Relaxed structures from a DFT study of SiH(NMe2)3 adsorbed on β-Si3N4(0001) with 6.0 OH and 6.0 NH per nm²

They can include metastable forms and reference structures, such as a clean host or a free molecule. Learned potentials proposed many of the starting structures, and made any amorphous part.

A slab (C6H55N63O9Si46), relaxed in r2SCAN+rVV10 with the first 60 atoms held:
179
Lattice="13.1581 0 0 -6.5791 11.3953 0 0 0 29" pbc="T T F"
H 10.907 0.976 5
H 6.859 1.361 5
H 1.971 1.461 5
H 4.328 4.775 5
H 0.28 5.159 5
H 8.55 5.26 5
H -2.251 8.573 5
H 6.859 8.957 5
H 1.971 9.058 5
H 4.546 1.866 5.36
H -0.657 2.727 5.36
H 9.268 3.005 5.359
H -2.033 5.664 5.36
H 5.922 6.525 5.36
H 2.689 6.803 5.359
H 4.546 9.463 5.36
H -0.657 10.323 5.36
H -3.89 10.602 5.359
N 8.772 0 6.197
Si 10.487 0.212 6.197
Si 7.731 1.379 6.197
Si 1.52 2.207 6.197
N -0.203 2.392 6.197
N 4.609 2.426 6.197
N 8.752 2.779 6.197
N 2.193 3.798 6.197
Si 3.908 4.011 6.197
Si 1.152 5.177 6.197
Si 8.099 6.006 6.197
N -1.97 6.225 6.197
N 6.376 6.191 6.197
N 2.173 6.577 6.197
N -4.386 7.597 6.197
Si -2.672 7.809 6.197
Si 7.731 8.975 6.197
Si 1.52 9.804 6.197
N -0.203 9.989 6.197
N 4.609 10.023 6.197
N -4.406 10.375 6.197
N 4.386 0 7.649
N 10.985 1.02 7.649
N 1.97 1.372 7.649
N 6.782 1.406 7.649
Si 5.059 1.591 7.649
Si -1.152 2.42 7.649
Si 9.251 3.586 7.649
N -2.193 3.799 7.649
N 4.406 4.818 7.649
N 0.203 5.205 7.649
N 8.549 5.171 7.649
Si -1.52 5.389 7.649
Si 5.427 6.218 7.649
Si 2.672 7.384 7.649
N 4.386 7.597 7.649
N -2.173 8.617 7.649
N 1.97 8.969 7.649
N 6.782 9.003 7.649
Si 5.059 9.188 7.649
Si -1.152 10.017 7.649
Si -3.908 11.183 7.649
Si 10.495 0.198 9.097
Si 7.739 1.383 9.102
Si 1.506 2.208 9.102
N -0.22 2.398 9.098
N 4.616 2.414 9.101
N 8.763 2.788 9.101
N 2.189 3.798 9.118
Si 3.909 4.001 9.097
Si 1.16 5.189 9.098
Si 8.083 6.008 9.097
N -1.969 6.206 9.099
N 6.358 6.197 9.1
N 2.184 6.591 9.098
N -4.386 7.597 9.124
Si -2.664 7.796 9.099
Si 7.743 8.991 9.099
Si 1.506 9.805 9.095
N -0.219 9.991 9.098
N 4.619 10.007 9.101
N -4.39 10.39 9.103
N 2.197 11.392 9.116
N 11 0.996 10.547
N 4.379 4.824 10.538
N 0.216 5.231 10.548
N 8.516 5.17 10.549
N 1.945 8.971 10.544
N 1.944 1.377 10.555
N 6.807 1.403 10.556
Si 5.085 1.597 10.568
Si -1.161 2.409 10.56
Si 9.239 3.598 10.564
Si -1.505 5.383 10.56
Si 5.408 6.206 10.56
Si 2.668 7.402 10.559
N -2.158 8.59 10.551
N 6.806 9.027 10.553
Si 5.085 9.187 10.563
Si -1.161 10.005 10.562
Si -3.903 11.208 10.568
N 4.395 0.001 10.655
N 10.959 3.796 10.662
N 4.388 7.604 10.664
N 4.588 2.491 11.924
Si 10.479 0.22 12.01
Si 7.715 1.354 12.035
Si 1.547 2.218 12.028
N -0.164 2.432 11.961
N 8.76 2.731 11.988
Si 3.886 4.024 12.008
Si 1.146 5.162 12.016
Si 8.113 6.017 12.011
N -2.019 6.236 11.967
N 6.408 6.22 11.968
N 2.177 6.538 11.971
Si -2.686 7.816 12.015
Si 7.739 8.962 12.019
Si 1.545 9.816 12.006
N -0.162 10.014 11.974
N 4.582 10.042 11.975
N -4.39 10.332 11.972
N 2.208 11.393 12.138
N 2.187 3.808 12.15
N -4.385 7.596 12.155
H 9.564 2.593 12.601
H -0.468 3.148 12.62
H -2.494 5.615 12.622
H 2.957 6.424 12.619
H 6.104 6.939 12.624
H 4.1 9.42 12.624
H -3.625 10.258 12.642
H -0.458 10.749 12.621
H 4.814 2.028 12.798
H 8.513 4.199 13.116
H 11.851 1.42 13.219
H 5.264 5.196 13.225
H -0.573 5.768 13.222
H 1.904 8.015 13.185
H -1.301 9.018 13.191
H 6.022 9.559 13.228
H 1.827 0.435 13.257
O 10.938 1.097 13.314
O 6.689 1.288 13.28
O 4.345 4.892 13.318
O 0.161 5.138 13.319
O 8.639 5.153 13.295
O -2.204 8.675 13.318
O 6.756 8.929 13.324
O 2.081 8.967 13.297
O 1.98 1.387 13.357
H 4.19 0.234 14.228
H 6.929 1.572 14.261
H 6.994 4.006 14.749
H 1.264 10.996 15.002
H 9.03 2.843 15.175
H 5.438 3.322 15.235
C -2.291 11.235 15.25
H -1.512 10.473 15.25
H 3.266 2.384 15.524
C 6.48 3.441 15.529
H -3.236 10.74 15.505
H 0.603 9.456 15.558
N 7.119 2.124 15.694
C 1.157 10.351 15.875
C 8.55 2.283 15.983
H 9.034 1.311 16.062
N 4.599 0.876 16.214
H 2.16 10.02 16.17
C 3.524 1.827 16.433
H 6.523 4.034 16.452
Si 6.187 1.089 16.796
H 2.616 1.307 16.763
H 8.718 2.836 16.916
N 0.491 11.041 16.962
H 3.806 2.542 17.208
H -0.39 9.329 17.854
H 6.08 1.787 18.104
C 0.251 10.185 18.109
H 1.197 9.791 18.497
H -0.235 10.744 18.91

A slab (C6H55N63O9Si46), relaxed in r2SCAN+rVV10 with the first 60 atoms held:
179
Lattice="13.1581 0 0 -6.5791 11.3953 0 0 0 29" pbc="T T F"
H 10.907 0.976 5
H 6.859 1.361 5
H 1.971 1.461 5
H 4.328 4.775 5
H 0.28 5.159 5
H 8.55 5.26 5
H -2.251 8.573 5
H 6.859 8.957 5
H 1.971 9.058 5
H 4.546 1.866 5.36
H -0.657 2.727 5.36
H 9.268 3.005 5.359
H -2.033 5.664 5.36
H 5.922 6.525 5.36
H 2.689 6.803 5.359
H 4.546 9.463 5.36
H -0.657 10.323 5.36
H -3.89 10.602 5.359
N 8.772 0 6.197
Si 10.487 0.212 6.197
Si 7.731 1.379 6.197
Si 1.52 2.207 6.197
N -0.203 2.392 6.197
N 4.609 2.426 6.197
N 8.752 2.779 6.197
N 2.193 3.798 6.197
Si 3.908 4.011 6.197
Si 1.152 5.177 6.197
Si 8.099 6.006 6.197
N -1.97 6.225 6.197
N 6.376 6.191 6.197
N 2.173 6.577 6.197
N -4.386 7.597 6.197
Si -2.672 7.809 6.197
Si 7.731 8.975 6.197
Si 1.52 9.804 6.197
N -0.203 9.989 6.197
N 4.609 10.023 6.197
N -4.406 10.375 6.197
N 4.386 0 7.649
N 10.985 1.02 7.649
N 1.97 1.372 7.649
N 6.782 1.406 7.649
Si 5.059 1.591 7.649
Si -1.152 2.42 7.649
Si 9.251 3.586 7.649
N -2.193 3.799 7.649
N 4.406 4.818 7.649
N 0.203 5.205 7.649
N 8.549 5.171 7.649
Si -1.52 5.389 7.649
Si 5.427 6.218 7.649
Si 2.672 7.384 7.649
N 4.386 7.597 7.649
N -2.173 8.617 7.649
N 1.97 8.969 7.649
N 6.782 9.003 7.649
Si 5.059 9.188 7.649
Si -1.152 10.017 7.649
Si -3.908 11.183 7.649
Si 10.494 0.199 9.097
Si 7.738 1.384 9.103
Si 1.506 2.208 9.102
N -0.22 2.398 9.098
N 4.615 2.414 9.1
N 8.762 2.789 9.1
N 2.189 3.798 9.118
Si 3.909 4.001 9.096
Si 1.159 5.189 9.099
Si 8.083 6.007 9.098
N -1.969 6.205 9.099
N 6.358 6.197 9.099
N 2.182 6.593 9.1
N -4.386 7.597 9.123
Si -2.665 7.795 9.097
Si 7.742 8.991 9.098
Si 1.506 9.805 9.097
N -0.218 9.99 9.097
N 4.617 10.007 9.101
N -4.391 10.39 9.102
N 2.197 11.393 9.119
N 11.001 0.995 10.547
N 4.38 4.824 10.535
N -2.159 8.588 10.549
N 1.945 1.378 10.555
N 6.803 1.403 10.556
Si 5.082 1.597 10.568
Si -1.159 2.408 10.562
Si 9.237 3.599 10.565
N 0.216 5.229 10.55
N 8.517 5.171 10.55
Si -1.505 5.381 10.561
Si 5.406 6.208 10.557
Si 2.665 7.403 10.563
N 1.944 8.974 10.55
N 6.804 9.027 10.552
Si 5.083 9.187 10.563
Si -1.164 10.004 10.558
Si -3.905 11.208 10.567
N 4.393 0.001 10.653
N 10.959 3.794 10.664
N 4.385 7.605 10.663
N 4.591 2.492 11.925
Si 10.476 0.221 12.007
Si 7.711 1.353 12.033
Si 1.554 2.217 12.032
N -0.16 2.428 11.965
N 8.751 2.728 11.978
Si 3.89 4.028 12.006
Si 1.148 5.163 12.019
Si 8.109 6.015 12.015
N -2.02 6.234 11.968
N 6.407 6.224 11.963
N 2.173 6.542 11.975
Si -2.688 7.814 12.012
Si 7.737 8.959 12.018
Si 1.538 9.817 12.013
N -0.168 10.016 11.969
N 4.578 10.042 11.974
N -4.391 10.33 11.97
N 8.784 -0.001 12.144
N 2.191 3.809 12.155
N 8.772 7.594 12.152
H 9.547 2.616 12.606
H -0.462 3.148 12.621
H -2.493 5.613 12.624
H 2.95 6.435 12.627
H 6.102 6.942 12.621
H 4.101 9.42 12.627
H -3.624 10.252 12.636
H -0.466 10.761 12.602
H 4.78 2.021 12.803
H 1.833 0.431 13.249
H 11.855 1.423 13.208
H 8.448 4.214 13.187
H 5.278 5.207 13.203
H -0.572 5.766 13.225
H 1.871 8.036 13.236
H -1.305 9.018 13.189
H 6.024 9.561 13.23
O 10.943 1.097 13.311
O 6.687 1.289 13.289
O 4.359 4.907 13.305
O 0.161 5.135 13.32
O 8.617 5.165 13.314
O -2.208 8.675 13.312
O 6.755 8.928 13.322
O 2.05 8.988 13.326
O 2 1.381 13.354
H 7.06 1.22 14.257
H 9.091 2.539 14.875
H 4.047 3.028 14.864
H -0.433 10.623 14.938
H 9.348 0.216 15.146
H -2.162 10.429 15.283
H 3.979 1.339 15.39
H 7.598 3.37 15.37
C 8.312 2.592 15.642
N 7.635 1.29 15.739
C 4.028 2.371 15.738
C -1.152 10.346 15.71
C 8.629 0.227 15.968
H -0.996 9.288 15.954
H 1.562 10.651 16.02
H 5.48 4.638 16.207
H 3.1 2.583 16.286
N 5.193 2.576 16.582
H 8.802 2.877 16.582
H 9.181 0.389 16.903
Si 6.303 1.33 16.907
N -0.985 11.175 16.884
C 5.342 3.941 17.044
H 4.454 4.266 17.599
H -2.974 10.995 17.607
H 6.206 4.03 17.705
C -1.935 10.851 17.934
H 6.904 1.62 18.238
H -1.822 9.807 18.244
H 4.812 0.088 18.808

A slab (C6H55N63O9Si46), relaxed in r2SCAN+rVV10 with the first 60 atoms held:
179
Lattice="13.1581 0 0 -6.5791 11.3953 0 0 0 29" pbc="T T F"
H 10.907 0.976 5
H 6.859 1.361 5
H 1.971 1.461 5
H 4.328 4.775 5
H 0.28 5.159 5
H 8.55 5.26 5
H -2.251 8.573 5
H 6.859 8.957 5
H 1.971 9.058 5
H 4.546 1.866 5.36
H -0.657 2.727 5.36
H 9.268 3.005 5.359
H -2.033 5.664 5.36
H 5.922 6.525 5.36
H 2.689 6.803 5.359
H 4.546 9.463 5.36
H -0.657 10.323 5.36
H -3.89 10.602 5.359
N 8.772 0 6.197
Si 10.487 0.212 6.197
Si 7.731 1.379 6.197
Si 1.52 2.207 6.197
N -0.203 2.392 6.197
N 4.609 2.426 6.197
N 8.752 2.779 6.197
N 2.193 3.798 6.197
Si 3.908 4.011 6.197
Si 1.152 5.177 6.197
Si 8.099 6.006 6.197
N -1.97 6.225 6.197
N 6.376 6.191 6.197
N 2.173 6.577 6.197
N -4.386 7.597 6.197
Si -2.672 7.809 6.197
Si 7.731 8.975 6.197
Si 1.52 9.804 6.197
N -0.203 9.989 6.197
N 4.609 10.023 6.197
N -4.406 10.375 6.197
N 4.386 0 7.649
N 10.985 1.02 7.649
N 1.97 1.372 7.649
N 6.782 1.406 7.649
Si 5.059 1.591 7.649
Si -1.152 2.42 7.649
Si 9.251 3.586 7.649
N -2.193 3.799 7.649
N 4.406 4.818 7.649
N 0.203 5.205 7.649
N 8.549 5.171 7.649
Si -1.52 5.389 7.649
Si 5.427 6.218 7.649
Si 2.672 7.384 7.649
N 4.386 7.597 7.649
N -2.173 8.617 7.649
N 1.97 8.969 7.649
N 6.782 9.003 7.649
Si 5.059 9.188 7.649
Si -1.152 10.017 7.649
Si -3.908 11.183 7.649
Si 10.489 0.199 9.096
Si 7.738 1.389 9.097
Si 1.506 2.212 9.097
N -0.22 2.393 9.102
N 4.611 2.409 9.099
N 8.765 2.789 9.098
N 2.193 3.802 9.117
Si 3.913 3.999 9.097
Si 1.161 5.192 9.099
Si 8.085 6.007 9.097
N -1.966 6.204 9.101
N 6.36 6.197 9.099
N 2.189 6.591 9.101
N -4.383 7.595 9.117
Si -2.664 7.793 9.098
Si 7.741 8.984 9.096
Si 1.502 9.805 9.098
N -0.224 9.995 9.102
N 4.617 10.008 9.102
N -4.397 10.39 9.101
N 2.19 11.394 9.117
N 10.976 1.003 10.546
N 1.959 1.388 10.546
N 6.792 1.429 10.546
N 4.419 4.798 10.546
N 8.524 5.168 10.546
N 6.8 9.005 10.546
Si 5.071 1.586 10.561
Si -1.161 2.396 10.569
Si 9.248 3.599 10.561
N 0.221 5.23 10.55
Si -1.499 5.381 10.565
Si 5.417 6.209 10.562
Si 2.668 7.406 10.565
N -2.161 8.589 10.55
N 1.939 8.972 10.55
Si 5.083 9.192 10.569
Si -1.17 10.003 10.565
Si -3.924 11.202 10.569
N 4.379 -0.001 10.669
N -2.189 3.793 10.669
N 4.388 7.603 10.669
Si 10.455 0.226 12.007
Si 7.721 1.36 12.012
Si 1.546 2.227 12.008
N -0.153 2.391 11.961
N 4.57 2.449 11.969
N 8.751 2.733 11.968
Si 3.895 4.027 12.012
Si 1.151 5.161 12.017
Si 8.119 6.007 12.012
N -2.006 6.239 11.972
N 6.414 6.212 11.969
N 2.178 6.538 11.972
Si -2.686 7.817 12.017
Si 7.734 8.942 12.007
Si 1.532 9.812 12.016
N -0.174 10.012 11.972
N 4.584 10.068 11.962
N -4.433 10.331 11.961
N 8.757 0 12.131
N 2.199 3.81 12.132
N -4.38 7.585 12.131
H 4.103 1.829 12.63
H 9.522 2.639 12.63
H -2.475 5.619 12.631
H 2.951 6.442 12.631
H 6.111 6.927 12.63
H -0.477 10.729 12.632
H -0.514 3.004 12.689
H 4.23 9.45 12.688
H -3.724 10.34 12.69
H 6.014 1.964 13.232
H 8.45 4.226 13.232
H 5.272 5.205 13.232
H -0.556 5.759 13.24
H 1.867 8.034 13.239
H -1.315 8.997 13.241
O 10.833 1.107 13.334
O 6.742 1.327 13.319
O 2.118 1.46 13.336
O 4.356 4.892 13.319
O 0.18 5.131 13.329
O 8.637 5.176 13.319
O -2.227 8.673 13.329
O 6.782 8.829 13.334
O 2.043 8.986 13.328
H 1.695 0.613 13.53
H 11.778 1.169 13.526
H 6.246 9.612 13.516
H 13.154 0.001 14.22
H 0.449 2.614 15.045
H -1.265 3.091 15.007
H 4.5 8.771 14.985
H -4.55 9.691 15.028
H 4.063 10.497 15.031
H -3.282 10.941 15.014
C -0.46 2.697 15.645
C 4.44 9.663 15.628
C -4.028 10.43 15.642
Si 6.564 11.39 15.743
N -0.817 1.417 16.226
N 5.725 9.985 16.216
N -4.962 11.368 16.232
H 2.953 1.594 16.447
H 10.263 1.755 16.393
H -0.27 3.449 16.421
H 6.461 8.011 16.369
H 3.689 9.45 16.399
H -3.474 9.879 16.411
C 2.252 0.992 17.042
C 11.123 1.455 17.008
C 6.295 8.902 16.99
H 10.919 0.472 17.431
H 7.25 9.207 17.418
H 1.5 1.656 17.465
H 11.213 2.171 17.833
H 5.627 8.618 17.813
H 2.814 0.539 17.868

A slab (C6H55N63O9Si46), relaxed in r2SCAN+rVV10 with the first 60 atoms held:
179
Lattice="13.1581 0 0 -6.5791 11.3953 0 0 0 29" pbc="T T F"
H 10.907 0.976 5
H 6.859 1.361 5
H 1.971 1.461 5
H 4.328 4.775 5
H 0.28 5.159 5
H 8.55 5.26 5
H -2.251 8.573 5
H 6.859 8.957 5
H 1.971 9.058 5
H 4.546 1.866 5.36
H -0.657 2.727 5.36
H 9.268 3.005 5.359
H -2.033 5.664 5.36
H 5.922 6.525 5.36
H 2.689 6.803 5.359
H 4.546 9.463 5.36
H -0.657 10.323 5.36
H -3.89 10.602 5.359
N 8.772 0 6.197
Si 10.487 0.212 6.197
Si 7.731 1.379 6.197
Si 1.52 2.207 6.197
N -0.203 2.392 6.197
N 4.609 2.426 6.197
N 8.752 2.779 6.197
N 2.193 3.798 6.197
Si 3.908 4.011 6.197
Si 1.152 5.177 6.197
Si 8.099 6.006 6.197
N -1.97 6.225 6.197
N 6.376 6.191 6.197
N 2.173 6.577 6.197
N -4.386 7.597 6.197
Si -2.672 7.809 6.197
Si 7.731 8.975 6.197
Si 1.52 9.804 6.197
N -0.203 9.989 6.197
N 4.609 10.023 6.197
N -4.406 10.375 6.197
N 4.386 0 7.649
N 10.985 1.02 7.649
N 1.97 1.372 7.649
N 6.782 1.406 7.649
Si 5.059 1.591 7.649
Si -1.152 2.42 7.649
Si 9.251 3.586 7.649
N -2.193 3.799 7.649
N 4.406 4.818 7.649
N 0.203 5.205 7.649
N 8.549 5.171 7.649
Si -1.52 5.389 7.649
Si 5.427 6.218 7.649
Si 2.672 7.384 7.649
N 4.386 7.597 7.649
N -2.173 8.617 7.649
N 1.97 8.969 7.649
N 6.782 9.003 7.649
Si 5.059 9.188 7.649
Si -1.152 10.017 7.649
Si -3.908 11.183 7.649
Si 10.494 0.198 9.096
Si 7.739 1.385 9.104
Si 1.505 2.208 9.101
N -0.221 2.399 9.098
N 4.615 2.414 9.101
N 8.763 2.789 9.101
N 2.188 3.798 9.118
Si 3.909 4.002 9.097
Si 1.159 5.189 9.099
Si 8.083 6.007 9.098
N -1.969 6.206 9.099
N 6.357 6.195 9.1
N 2.183 6.591 9.099
N -4.386 7.597 9.123
Si -2.666 7.795 9.098
Si 7.743 8.99 9.098
Si 1.506 9.805 9.095
N -0.218 9.989 9.097
N 4.617 10.007 9.1
N -4.39 10.39 9.102
N 2.197 11.392 9.119
N 10.999 0.997 10.545
N 4.376 4.826 10.538
N 0.215 5.232 10.55
N 8.518 5.171 10.549
N 1.947 8.971 10.546
N 1.944 1.377 10.553
N 6.806 1.404 10.557
Si 5.084 1.597 10.567
Si -1.162 2.41 10.56
Si 9.237 3.598 10.567
Si -1.506 5.385 10.562
Si 5.408 6.204 10.561
Si 2.668 7.4 10.561
N -2.159 8.589 10.55
N 6.804 9.026 10.552
Si 5.084 9.186 10.562
Si -1.163 10.004 10.557
Si -3.904 11.208 10.566
N 4.394 0.001 10.652
N 10.958 3.797 10.665
N 4.388 7.603 10.665
N 4.588 2.491 11.922
Si 10.478 0.223 12.008
Si 7.71 1.354 12.04
Si 1.548 2.216 12.027
N -0.164 2.432 11.961
N 8.752 2.728 11.984
Si 3.886 4.023 12.008
Si 1.146 5.162 12.018
Si 8.114 6.016 12.013
N -2.017 6.24 11.97
N 6.41 6.216 11.967
N 2.175 6.54 11.975
Si -2.686 7.82 12.018
Si 7.737 8.959 12.018
Si 1.542 9.816 12.005
N -0.165 10.013 11.968
N 4.577 10.042 11.971
N -4.391 10.33 11.969
N 2.204 11.394 12.148
N 2.186 3.806 12.151
N -4.384 7.596 12.155
H 9.544 2.615 12.618
H -0.465 3.151 12.618
H -2.493 5.618 12.624
H 2.956 6.426 12.622
H 6.099 6.923 12.632
H 4.102 9.419 12.624
H -3.625 10.252 12.637
H -0.459 10.765 12.595
H 4.829 2.041 12.799
H 1.824 0.42 13.228
H 11.864 1.423 13.194
H 8.47 4.212 13.175
H -0.574 5.766 13.222
H 1.89 8.024 13.207
H -1.304 9.027 13.194
H 6.023 9.563 13.228
O 10.953 1.094 13.308
O 6.672 1.298 13.278
O 1.981 1.37 13.347
O 4.34 4.888 13.321
O 0.161 5.137 13.32
H 5.267 5.167 13.255
O 8.643 5.163 13.304
O -2.209 8.688 13.317
O 6.754 8.929 13.322
O 2.06 8.978 13.313
H 6.917 1.062 14.275
H 4.693 1.024 14.814
H 9.062 0.015 14.927
H 6.976 4.747 15.08
H 0.594 10.033 15.096
H 3.657 2.403 15.206
H 9.038 1.692 15.481
C 4.08 1.468 15.598
H 5.458 3.969 15.568
N 7.217 0.649 15.723
C 8.691 0.683 15.706
H 3.237 0.794 15.791
H -0.917 10.614 15.84
C 6.398 4.378 15.937
C 0.17 10.657 15.888
H 9.097 4.126 16.421
H 6.167 5.242 16.574
H 9.12 0.366 16.665
N 7.135 3.372 16.681
N 4.854 1.679 16.806
H 0.489 10.234 16.85
Si 6.548 1.79 16.907
C 8.393 3.849 17.217
H 3.674 3.259 17.592
H 8.862 3.08 17.833
H 8.239 4.737 17.843
C 4.068 2.273 17.873
H 3.216 1.631 18.123
H 7.034 1.337 18.241
H 4.674 2.394 18.773
